Relaxed crystal structures

Ag2MgSnTe4 (I-42m), relaxed in r2SCAN+rVV10:
{"group": "I-42m", "cell": {"a": 6.396, "c": 12.93}, "sites": [["Ag", "4d", 0, 0.5, 0.25], ["Mg", "2a", 0, 0, 0], ["Sn", "2b", 0, 0, 0.5], ["Te", "8i", 0.2478, 0.2478, 0.3726]]}
